Relaxed structures: Pnma Cr3C(001) on P-3m1 HfSe2(0001)

3 cells of Cr3C(001) on 8 of HfSe2(0001), with [010] along [1-100]; the film is strained by −0.8% and −3.5% in the plane and +2.9% along its normal. The learned potential PET-MAD placed the film on the substrate, for up to three pairs of terminations. DFT then relaxed up to 6 Å on each side of the interface, with the rest of the substrate held and the rest of the film rigid, and the same atoms of each slab alone.

The interface (36 C, 108 Cr, 32 Hf and 64 Se atoms), relaxed in r2SCAN+rVV10:
240
Lattice="0 6.5034 0 -15.0191 0 0 0 0 50.4" pbc="T T F"
Se -13.144 1.083 6.897
Se -9.389 1.083 6.897
Se -5.635 1.083 6.897
Se -1.88 1.083 6.897
Se -11.267 4.334 6.897
Se -7.512 4.334 6.897
Se -3.757 4.334 6.897
Se -0.003 4.334 6.897
Hf -13.146 3.245 8.451
Hf -9.391 3.245 8.451
Hf -5.636 3.245 8.451
Hf -1.881 3.245 8.451
Hf -11.268 6.497 8.451
Hf -7.514 6.497 8.451
Hf -3.759 6.497 8.451
Hf -0.004 6.497 8.451
Se -11.266 2.17 10.002
Se -7.511 2.17 10.002
Se -3.756 2.17 10.002
Se -0.002 2.17 10.002
Se -13.143 5.422 10.002
Se -9.389 5.422 10.002
Se -5.634 5.422 10.002
Se -1.879 5.422 10.002
Se -13.142 1.084 13.108
Se -9.387 1.084 13.108
Se -5.632 1.084 13.108
Se -1.877 1.084 13.108
Se -11.264 4.336 13.108
Se -7.51 4.336 13.108
Se -3.755 4.336 13.108
Se 0 4.336 13.108
Hf -11.264 0 14.663
Hf -7.51 0 14.663
Hf -3.755 0 14.663
Hf 0 0 14.663
Hf -13.142 3.252 14.663
Hf -9.387 3.252 14.663
Hf -5.632 3.252 14.663
Hf -1.877 3.252 14.663
Se -11.264 2.168 16.218
Se -7.51 2.168 16.218
Se -3.755 2.168 16.218
Se 0 2.168 16.218
Se -13.142 5.419 16.218
Se -9.387 5.419 16.218
Se -5.632 5.419 16.218
Se -1.877 5.419 16.218
Se -13.142 1.084 19.298
Se -9.387 1.084 19.298
Se -5.632 1.084 19.298
Se -1.877 1.084 19.298
Se -11.264 4.336 19.298
Se -7.51 4.336 19.298
Se -3.755 4.336 19.298
Se 0 4.336 19.298
Hf -11.264 0 20.853
Hf -7.51 0 20.853
Hf -3.755 0 20.853
Hf 0 0 20.853
Hf -13.142 3.252 20.853
Hf -9.387 3.252 20.853
Hf -5.632 3.252 20.853
Hf -1.877 3.252 20.853
Se -11.264 2.168 22.408
Se -7.51 2.168 22.408
Se -3.755 2.168 22.408
Se 0 2.168 22.408
Se -13.142 5.419 22.408
Se -9.387 5.419 22.408
Se -5.632 5.419 22.408
Se -1.877 5.419 22.408
Se -3.809 4.333 25.25
Se -5.656 1.07 25.28
Se -1.775 1.095 25.395
Se -14.981 4.451 25.493
Se -7.746 4.151 25.628
Se -13.031 0.931 25.867
Se -9.583 1.126 25.94
Se -11.169 4.423 26.051
Hf -5.62 3.202 26.81
Hf -1.949 3.354 26.804
Hf -7.464 6.436 26.781
Hf -3.676 6.5 26.773
Hf -13.236 3.229 26.994
Hf -0.119 0.049 27.24
Hf -9.527 3.114 27.743
Hf -11.123 0.014 27.836
Se -5.545 5.397 28.292
Se -3.707 2.104 28.434
Se -0.226 2.374 28.534
Se -2.115 5.311 28.69
Se -7.17 2.02 28.776
Se -13.348 5.317 28.82
Se -8.773 5.407 28.833
Se -11.817 2.302 29.046
Cr -9.924 1.481 30.378
Cr -13.711 3.393 30.352
Cr -8.534 3.48 30.38
Cr -5.077 1.629 30.49
Cr -3.542 3.585 30.457
Cr -0.175 5.548 30.454
Cr -0.38 1.339 30.625
Cr -10.323 5.634 30.613
Cr -5.323 5.653 30.628
Cr -10.942 3.434 31.119
Cr -12.37 1.326 31.244
Cr -12.572 5.428 31.214
Cr -2.392 5.563 31.236
Cr -7.363 1.513 31.263
Cr -2.473 1.621 31.348
Cr -7.489 5.471 31.293
Cr -5.864 3.61 31.427
Cr -0.886 3.503 31.505
C -4.012 0.329 31.644
C -14.064 0.221 31.689
C -8.99 0.319 31.685
C -12.733 3.443 32.098
C -7.724 3.487 32.202
C -2.751 3.559 32.265
Cr -0.776 0.191 32.731
Cr -10.77 0.269 32.698
Cr -5.764 0.303 32.721
Cr -14.243 2.184 32.659
Cr -4.295 2.248 32.715
Cr -9.263 2.269 32.67
Cr -14.261 4.746 32.681
Cr -9.284 4.73 32.678
Cr -4.257 4.811 32.708
Cr -11.758 4.707 33.447
Cr -13.262 0.206 33.544
Cr -8.273 0.276 33.538
Cr -3.263 0.274 33.533
Cr -11.773 2.279 33.452
Cr -6.808 4.778 33.545
Cr -1.79 2.241 33.56
Cr -6.799 2.293 33.553
Cr -1.783 4.747 33.566
C -0.225 3.473 33.929
C -10.225 3.492 33.985
C -5.247 3.534 33.965
C -11.534 0.242 34.564
C -1.525 0.247 34.581
C -6.54 0.256 34.565
Cr -14.994 1.494 34.975
Cr -10.007 1.501 34.99
Cr -5.005 1.5 35.009
Cr -13.529 3.493 34.983
Cr -8.521 3.496 34.996
Cr -3.522 3.507 34.994
Cr -14.992 5.501 34.992
Cr -10.005 5.5 34.976
Cr -5.002 5.51 34.995
Cr -12.493 1.501 35.821
Cr -7.486 1.501 35.821
Cr -2.48 1.501 35.821
Cr -11.069 3.5 35.805
Cr -6.062 3.5 35.805
Cr -1.056 3.5 35.805
Cr -12.493 5.498 35.82
Cr -7.487 5.498 35.82
Cr -2.48 5.498 35.82
C -14.033 0.25 36.258
C -9.027 0.25 36.258
C -4.021 0.25 36.258
C -12.761 3.501 36.851
C -7.755 3.501 36.851
C -2.748 3.501 36.851
Cr -10.718 0.247 37.308
Cr -5.712 0.247 37.308
Cr -0.706 0.247 37.308
Cr -14.304 2.246 37.289
Cr -9.297 2.246 37.289
Cr -4.291 2.246 37.289
Cr -14.304 4.755 37.291
Cr -9.298 4.755 37.291
Cr -4.291 4.755 37.291
Cr -13.226 0.247 38.105
Cr -8.22 0.247 38.105
Cr -3.213 0.247 38.105
Cr -11.804 2.244 38.123
Cr -6.797 2.244 38.123
Cr -1.791 2.244 38.123
Cr -11.802 4.754 38.123
Cr -6.795 4.754 38.123
Cr -1.789 4.754 38.123
C -10.253 3.499 38.608
C -5.247 3.499 38.608
C -0.241 3.499 38.608
C -11.531 0.247 39.134
C -6.525 0.247 39.134
C -1.518 0.247 39.134
Cr -14.996 1.502 39.559
Cr -9.99 1.502 39.559
Cr -4.983 1.502 39.559
Cr -13.522 3.5 39.602
Cr -8.516 3.5 39.602
Cr -3.509 3.5 39.602
Cr -14.997 5.495 39.561
Cr -9.99 5.495 39.561
Cr -4.984 5.495 39.561
Cr -12.464 1.498 40.439
Cr -7.458 1.498 40.439
Cr -2.451 1.498 40.439
Cr -12.464 5.502 40.438
Cr -7.458 5.502 40.438
Cr -2.451 5.502 40.438
Cr -11.047 3.5 40.49
Cr -6.041 3.5 40.49
Cr -1.034 3.5 40.49
C -14.04 0.248 40.78
C -9.034 0.248 40.78
C -4.028 0.248 40.78
C -12.792 3.499 41.507
C -7.786 3.499 41.507
C -2.779 3.499 41.507
Cr -14.294 2.204 41.831
Cr -9.288 2.204 41.831
Cr -4.282 2.204 41.831
Cr -14.294 4.796 41.832
Cr -9.288 4.796 41.832
Cr -4.281 4.796 41.832
Cr -10.732 0.249 41.894
Cr -5.726 0.249 41.894
Cr -0.719 0.249 41.894
Cr -13.325 0.248 42.619
Cr -8.318 0.248 42.619
Cr -3.312 0.248 42.619
Cr -11.747 2.147 42.705
Cr -6.74 2.147 42.705
Cr -1.734 2.147 42.705
C -10.401 3.501 42.682
C -5.395 3.501 42.682
C -0.388 3.501 42.682
Cr -11.748 4.853 42.703
Cr -6.741 4.853 42.703
Cr -1.735 4.853 42.703
C -11.714 0.25 43.505
C -6.708 0.25 43.505
C -1.702 0.25 43.505

The strained slab of Pnma Cr3C(001) alone (36 C and 108 Cr atoms), relaxed in r2SCAN+rVV10:
144
Lattice="0 6.5034 0 -15.0191 0 0 0 0 26.88" pbc="T T F"
Cr -13.52 3.504 6.941
Cr -8.513 3.498 6.941
Cr -3.507 3.505 6.942
Cr -10.249 1.519 7.032
Cr -5.228 1.534 7.028
Cr -0.234 1.519 7.031
Cr -10.304 5.532 7.038
Cr -5.311 5.548 7.042
Cr -0.294 5.533 7.039
Cr -12.466 1.564 7.714
Cr -7.451 1.557 7.71
Cr -2.448 1.565 7.714
Cr -12.488 5.444 7.723
Cr -7.491 5.44 7.727
Cr -2.479 5.446 7.723
Cr -10.906 3.517 7.838
Cr -5.9 3.52 7.836
Cr -0.892 3.521 7.839
C -14.027 0.26 8.108
C -9.021 0.262 8.108
C -4.013 0.266 8.107
C -12.752 3.503 8.738
C -7.745 3.499 8.737
C -2.739 3.504 8.738
Cr -10.803 0.253 9.157
Cr -5.796 0.255 9.157
Cr -0.79 0.255 9.157
Cr -14.295 2.214 9.163
Cr -9.287 2.212 9.162
Cr -4.282 2.215 9.163
Cr -14.298 4.796 9.165
Cr -9.294 4.794 9.165
Cr -4.286 4.797 9.163
Cr -13.313 0.258 10.024
Cr -8.307 0.257 10.024
Cr -3.301 0.259 10.024
Cr -11.807 2.253 10.028
Cr -6.8 2.255 10.028
Cr -1.794 2.255 10.029
Cr -11.81 4.759 10.031
Cr -6.804 4.76 10.03
Cr -1.797 4.761 10.031
C -10.26 3.504 10.427
C -5.253 3.507 10.427
C -0.247 3.507 10.427
C -11.561 0.254 11.022
C -6.554 0.254 11.022
C -1.548 0.255 11.022
Cr -10.019 1.498 11.473
Cr -5.013 1.499 11.473
Cr -0.006 1.498 11.473
Cr -13.553 3.507 11.471
Cr -8.546 3.506 11.471
Cr -3.54 3.507 11.471
Cr -10.018 5.514 11.471
Cr -5.012 5.514 11.47
Cr -0.005 5.514 11.471
Cr -12.506 1.507 12.297
Cr -7.499 1.507 12.297
Cr -2.493 1.507 12.297
Cr -11.081 3.506 12.282
Cr -6.075 3.506 12.282
Cr -1.069 3.506 12.282
Cr -12.506 5.505 12.296
Cr -7.5 5.505 12.296
Cr -2.493 5.505 12.296
C -14.046 0.257 12.734
C -9.04 0.257 12.734
C -4.033 0.257 12.734
C -12.774 3.507 13.327
C -7.768 3.507 13.327
C -2.761 3.507 13.327
Cr -10.731 0.254 13.785
Cr -5.725 0.254 13.785
Cr -0.719 0.254 13.785
Cr -14.317 2.252 13.765
Cr -9.31 2.252 13.765
Cr -4.304 2.252 13.765
Cr -14.317 4.761 13.767
Cr -9.31 4.761 13.767
Cr -4.304 4.761 13.767
Cr -13.239 0.253 14.582
Cr -8.233 0.253 14.582
Cr -3.226 0.253 14.582
Cr -11.817 2.25 14.599
Cr -6.81 2.25 14.599
Cr -1.804 2.25 14.599
Cr -11.814 4.76 14.599
Cr -6.808 4.76 14.599
Cr -1.802 4.76 14.599
C -10.266 3.505 15.084
C -5.26 3.505 15.084
C -0.254 3.505 15.084
C -11.544 0.254 15.611
C -6.537 0.254 15.611
C -1.531 0.254 15.611
Cr -15.009 1.508 16.035
Cr -10.003 1.508 16.035
Cr -4.996 1.508 16.035
Cr -15.01 5.502 16.037
Cr -10.003 5.502 16.037
Cr -4.997 5.502 16.037
Cr -13.535 3.507 16.078
Cr -8.529 3.507 16.078
Cr -3.522 3.507 16.078
Cr -12.477 1.504 16.915
Cr -7.471 1.504 16.915
Cr -2.464 1.504 16.915
Cr -12.477 5.509 16.914
Cr -7.471 5.509 16.914
Cr -2.464 5.509 16.914
Cr -11.06 3.506 16.966
Cr -6.054 3.506 16.966
Cr -1.047 3.506 16.966
C -14.053 0.254 17.256
C -9.047 0.254 17.256
C -4.04 0.254 17.256
C -12.805 3.505 17.983
C -7.798 3.505 17.983
C -2.792 3.505 17.983
Cr -14.307 2.21 18.308
Cr -9.301 2.21 18.308
Cr -4.294 2.21 18.308
Cr -14.307 4.803 18.308
Cr -9.301 4.803 18.308
Cr -4.294 4.803 18.308
Cr -10.745 0.255 18.37
Cr -5.739 0.255 18.37
Cr -0.732 0.255 18.37
Cr -13.338 0.255 19.095
Cr -8.331 0.255 19.095
Cr -3.325 0.255 19.095
Cr -11.76 2.153 19.181
Cr -6.753 2.153 19.181
Cr -1.747 2.153 19.181
C -10.414 3.508 19.158
C -5.408 3.508 19.158
C -0.401 3.508 19.158
Cr -11.761 4.859 19.18
Cr -6.754 4.859 19.18
Cr -1.748 4.859 19.18
C -11.727 0.256 19.981
C -6.721 0.256 19.981
C -1.714 0.256 19.981

The interface (36 C, 108 Cr, 32 Hf and 64 Se atoms), relaxed in r2SCAN+rVV10:
240
Lattice="0 6.5034 0 -15.0191 0 0 0 0 50.4" pbc="T T F"
Se -13.144 1.083 7.132
Se -9.389 1.083 7.132
Se -5.635 1.083 7.132
Se -1.88 1.083 7.132
Se -11.267 4.334 7.132
Se -7.512 4.334 7.132
Se -3.757 4.334 7.132
Se -0.003 4.334 7.132
Hf -13.146 3.245 8.686
Hf -9.391 3.245 8.686
Hf -5.636 3.245 8.686
Hf -1.881 3.245 8.686
Hf -11.268 6.497 8.686
Hf -7.514 6.497 8.686
Hf -3.759 6.497 8.686
Hf -0.004 6.497 8.686
Se -11.266 2.17 10.237
Se -7.511 2.17 10.237
Se -3.756 2.17 10.237
Se -0.002 2.17 10.237
Se -13.143 5.422 10.237
Se -9.389 5.422 10.237
Se -5.634 5.422 10.237
Se -1.879 5.422 10.237
Se -13.142 1.084 13.343
Se -9.387 1.084 13.343
Se -5.632 1.084 13.343
Se -1.877 1.084 13.343
Se -11.264 4.336 13.343
Se -7.51 4.336 13.343
Se -3.755 4.336 13.343
Se 0 4.336 13.343
Hf -11.264 0 14.898
Hf -7.51 0 14.898
Hf -3.755 0 14.898
Hf 0 0 14.898
Hf -13.142 3.252 14.898
Hf -9.387 3.252 14.898
Hf -5.632 3.252 14.898
Hf -1.877 3.252 14.898
Se -11.264 2.168 16.453
Se -7.51 2.168 16.453
Se -3.755 2.168 16.453
Se 0 2.168 16.453
Se -13.142 5.419 16.453
Se -9.387 5.419 16.453
Se -5.632 5.419 16.453
Se -1.877 5.419 16.453
Se -13.142 1.084 19.533
Se -9.387 1.084 19.533
Se -5.632 1.084 19.533
Se -1.877 1.084 19.533
Se -11.264 4.336 19.533
Se -7.51 4.336 19.533
Se -3.755 4.336 19.533
Se 0 4.336 19.533
Hf -11.264 0 21.088
Hf -7.51 0 21.088
Hf -3.755 0 21.088
Hf 0 0 21.088
Hf -13.142 3.252 21.088
Hf -9.387 3.252 21.088
Hf -5.632 3.252 21.088
Hf -1.877 3.252 21.088
Se -11.264 2.168 22.643
Se -7.51 2.168 22.643
Se -3.755 2.168 22.643
Se 0 2.168 22.643
Se -13.142 5.419 22.643
Se -9.387 5.419 22.643
Se -5.632 5.419 22.643
Se -1.877 5.419 22.643
Se -5.566 1.063 25.642
Se -7.417 4.329 25.644
Se -13.1 1.114 25.689
Se -9.388 1.14 25.651
Se -1.855 1.072 25.747
Se -11.255 4.316 25.663
Se -3.68 4.288 25.755
Se -0.03 4.277 25.792
Hf -7.515 0.021 27.092
Hf -14.932 0.01 27.219
Hf -5.582 3.194 27.227
Hf -13.106 3.275 27.235
Hf -9.302 3.338 27.18
Hf -11.219 6.471 27.202
Hf -3.758 6.487 27.244
Hf -1.912 3.161 27.394
Se -7.49 2.095 28.714
Se -11.126 2.154 28.804
Se -13.062 5.436 28.808
Se -5.681 5.422 28.849
Se -1.802 5.48 28.771
Se -9.354 5.46 28.881
Se -3.839 2.031 28.989
Se -14.978 2.12 28.991
Cr -10.205 0.549 30.912
Cr -5.091 0.487 30.911
Cr -0.152 0.497 30.97
Cr -6.661 2.465 31.017
Cr -1.611 2.466 31.019
Cr -11.698 5.111 31.013
Cr -11.622 2.454 31.14
C -7.968 3.802 31.137
Cr -6.593 5.119 31.117
Cr -1.612 5.098 31.117
C -12.988 3.746 31.169
C -2.957 3.803 31.18
Cr -4.103 2.464 31.821
Cr -9.123 5.114 31.792
Cr -12.546 0.507 31.928
Cr -2.507 0.513 31.924
Cr -7.526 0.576 31.865
Cr -14.123 2.448 31.865
Cr -9.126 2.494 31.869
Cr -14.134 5.067 31.891
Cr -4.106 5.087 31.896
C -5.581 3.743 32.246
C -10.595 3.832 32.223
C -0.58 3.75 32.26
C -9.355 0.539 32.746
C -14.377 0.511 32.807
C -4.348 0.529 32.784
Cr -12.37 3.782 33.223
Cr -7.374 3.779 33.21
Cr -2.363 3.754 33.225
Cr -10.906 1.756 33.312
Cr -5.9 1.759 33.282
Cr -0.916 1.766 33.281
Cr -10.901 5.786 33.285
Cr -5.925 5.796 33.284
Cr -0.893 5.78 33.339
Cr -13.435 1.77 34.114
Cr -8.426 1.769 34.106
Cr -3.427 1.766 34.121
Cr -14.906 3.752 34.122
Cr -9.895 3.798 34.092
Cr -4.896 3.772 34.107
Cr -13.433 5.775 34.133
Cr -8.427 5.798 34.094
Cr -3.428 5.778 34.117
C -11.883 0.518 34.562
C -6.874 0.53 34.566
C -1.877 0.527 34.566
C -13.162 3.775 35.104
C -8.162 3.776 35.095
C -3.157 3.774 35.102
Cr -10.158 0.518 35.581
Cr -5.154 0.529 35.584
Cr -0.147 0.525 35.582
Cr -11.636 2.534 35.559
Cr -6.627 2.535 35.552
Cr -1.625 2.534 35.563
Cr -11.624 5.012 35.555
Cr -6.637 5.016 35.555
Cr -1.629 5.014 35.564
Cr -12.696 0.523 36.383
Cr -7.69 0.523 36.383
Cr -2.683 0.523 36.383
Cr -14.121 2.521 36.398
Cr -9.114 2.521 36.398
Cr -4.108 2.521 36.398
Cr -14.12 5.027 36.398
Cr -9.114 5.027 36.398
Cr -4.108 5.027 36.398
C -10.655 3.776 36.835
C -5.648 3.776 36.835
C -0.642 3.776 36.835
C -14.389 0.524 37.429
C -9.382 0.524 37.429
C -4.376 0.524 37.429
Cr -10.925 1.778 37.868
Cr -5.919 1.778 37.868
Cr -0.913 1.778 37.868
Cr -12.346 3.774 37.886
Cr -7.34 3.774 37.886
Cr -2.333 3.774 37.886
Cr -10.925 5.772 37.866
Cr -5.919 5.772 37.866
Cr -0.912 5.772 37.866
Cr -13.417 1.754 38.737
Cr -8.411 1.754 38.737
Cr -3.404 1.754 38.737
Cr -14.862 3.775 38.675
Cr -9.856 3.775 38.675
Cr -4.849 3.775 38.675
Cr -13.417 5.794 38.737
Cr -8.411 5.794 38.737
Cr -3.404 5.794 38.737
C -11.87 0.523 39.196
C -6.864 0.523 39.196
C -1.858 0.523 39.196
C -13.163 3.774 39.7
C -8.157 3.774 39.7
C -3.15 3.774 39.7
Cr -10.149 0.523 40.186
Cr -5.142 0.523 40.186
Cr -0.136 0.523 40.186
Cr -11.606 2.543 40.17
Cr -6.6 2.543 40.17
Cr -1.594 2.543 40.17
Cr -11.605 5.003 40.168
Cr -6.599 5.003 40.168
Cr -1.593 5.003 40.168
Cr -14.103 2.547 41.018
Cr -9.097 2.547 41.018
Cr -4.091 2.547 41.018
Cr -14.103 5.002 41.019
Cr -9.097 5.002 41.019
Cr -4.09 5.002 41.019
Cr -12.663 0.524 41.079
Cr -7.656 0.524 41.079
Cr -2.65 0.524 41.079
C -10.692 3.776 41.489
C -5.686 3.776 41.489
C -0.68 3.776 41.489
C -14.45 0.521 42.045
C -9.444 0.521 42.045
C -4.437 0.521 42.045
Cr -10.918 1.842 42.456
Cr -5.912 1.842 42.456
Cr -0.906 1.842 42.456
Cr -12.425 3.775 42.515
Cr -7.419 3.775 42.515
Cr -2.413 3.775 42.515
Cr -10.92 5.707 42.454
Cr -5.913 5.707 42.454
Cr -0.907 5.707 42.454
C -12.04 0.523 43.234
C -7.034 0.523 43.234
C -2.027 0.523 43.234
Cr -13.413 1.849 43.163
Cr -8.407 1.849 43.163
Cr -3.401 1.849 43.163
Cr -13.414 5.698 43.165
Cr -8.408 5.698 43.165
Cr -3.401 5.698 43.165
Cr -14.797 3.774 43.267
Cr -9.791 3.774 43.267
Cr -4.784 3.774 43.267

The strained slab of Pnma Cr3C(001) alone (36 C and 108 Cr atoms), relaxed in r2SCAN+rVV10:
144
Lattice="0 6.5034 0 -15.0191 0 0 0 0 25.6" pbc="T T F"
Cr -10.128 0.518 6.713
Cr -5.121 0.518 6.713
Cr -0.115 0.518 6.713
C -12.943 3.769 6.662
C -7.936 3.769 6.662
C -2.93 3.769 6.662
Cr -11.59 2.421 6.777
Cr -6.584 2.421 6.777
Cr -1.578 2.421 6.777
Cr -11.59 5.116 6.777
Cr -6.584 5.116 6.777
Cr -1.578 5.116 6.777
Cr -14.067 2.476 7.493
Cr -9.06 2.476 7.493
Cr -4.054 2.476 7.493
Cr -14.066 5.062 7.493
Cr -9.06 5.062 7.493
Cr -4.054 5.062 7.493
Cr -12.528 0.517 7.583
Cr -7.522 0.517 7.583
Cr -2.516 0.517 7.583
C -10.54 3.769 7.905
C -5.534 3.769 7.905
C -0.528 3.769 7.905
C -14.343 0.518 8.504
C -9.336 0.518 8.504
C -4.33 0.518 8.504
Cr -10.892 1.782 8.949
Cr -5.886 1.782 8.949
Cr -0.879 1.782 8.949
Cr -12.344 3.77 8.879
Cr -7.338 3.77 8.879
Cr -2.332 3.77 8.879
Cr -10.892 5.757 8.95
Cr -5.885 5.757 8.95
Cr -0.879 5.757 8.95
Cr -13.403 1.772 9.798
Cr -8.396 1.772 9.798
Cr -3.39 1.772 9.798
Cr -14.87 3.769 9.777
Cr -9.863 3.769 9.777
Cr -4.857 3.769 9.777
Cr -13.403 5.767 9.798
Cr -8.397 5.767 9.798
Cr -3.391 5.767 9.798
C -11.855 0.518 10.212
C -6.849 0.518 10.212
C -1.842 0.518 10.212
C -13.128 3.769 10.766
C -8.122 3.769 10.766
C -3.116 3.769 10.766
Cr -11.598 2.531 11.227
Cr -6.591 2.531 11.227
Cr -1.585 2.531 11.227
Cr -11.598 5.008 11.227
Cr -6.592 5.008 11.227
Cr -1.585 5.008 11.227
Cr -10.134 0.518 11.25
Cr -5.127 0.518 11.25
Cr -0.121 0.518 11.25
Cr -12.662 0.517 12.047
Cr -7.655 0.517 12.047
Cr -2.649 0.517 12.047
Cr -14.086 2.516 12.062
Cr -9.08 2.516 12.062
Cr -4.074 2.516 12.062
Cr -14.086 5.022 12.062
Cr -9.079 5.022 12.062
Cr -4.073 5.022 12.062
C -10.62 3.771 12.499
C -5.614 3.771 12.499
C -0.607 3.771 12.499
C -14.354 0.518 13.093
C -9.348 0.518 13.093
C -4.341 0.518 13.093
Cr -10.891 1.772 13.533
Cr -5.884 1.772 13.533
Cr -0.878 1.772 13.533
Cr -10.89 5.766 13.531
Cr -5.884 5.766 13.531
Cr -0.878 5.766 13.531
Cr -12.311 3.768 13.55
Cr -7.305 3.768 13.55
Cr -2.299 3.768 13.55
Cr -14.828 3.769 14.339
Cr -9.821 3.769 14.339
Cr -4.815 3.769 14.339
Cr -13.382 1.749 14.401
Cr -8.376 1.749 14.401
Cr -3.37 1.749 14.401
Cr -13.383 5.788 14.401
Cr -8.376 5.788 14.401
Cr -3.37 5.788 14.401
C -11.836 0.518 14.86
C -6.829 0.518 14.86
C -1.823 0.518 14.86
C -13.128 3.769 15.364
C -8.122 3.769 15.364
C -3.116 3.769 15.364
Cr -11.572 2.538 15.835
Cr -6.565 2.538 15.835
Cr -1.559 2.538 15.835
Cr -11.571 4.998 15.832
Cr -6.564 4.998 15.832
Cr -1.558 4.998 15.832
Cr -10.114 0.517 15.85
Cr -5.108 0.517 15.85
Cr -0.101 0.517 15.85
Cr -12.628 0.518 16.744
Cr -7.622 0.518 16.744
Cr -2.615 0.518 16.744
Cr -14.069 2.542 16.682
Cr -9.063 2.542 16.682
Cr -4.056 2.542 16.682
Cr -14.069 4.997 16.683
Cr -9.062 4.997 16.683
Cr -4.056 4.997 16.683
C -10.658 3.77 17.153
C -5.652 3.77 17.153
C -0.645 3.77 17.153
C -14.415 0.516 17.709
C -9.409 0.516 17.709
C -4.403 0.516 17.709
Cr -10.884 1.837 18.12
Cr -5.878 1.837 18.12
Cr -0.871 1.837 18.12
Cr -10.885 5.702 18.119
Cr -5.879 5.702 18.119
Cr -0.872 5.702 18.119
Cr -12.391 3.769 18.179
Cr -7.384 3.769 18.179
Cr -2.378 3.769 18.179
Cr -13.379 1.843 18.827
Cr -8.372 1.843 18.827
Cr -3.366 1.843 18.827
Cr -13.379 5.692 18.83
Cr -8.373 5.692 18.83
Cr -3.367 5.692 18.83
C -12.006 0.517 18.899
C -6.999 0.517 18.899
C -1.993 0.517 18.899
Cr -14.763 3.769 18.931
Cr -9.756 3.769 18.931
Cr -4.75 3.769 18.931
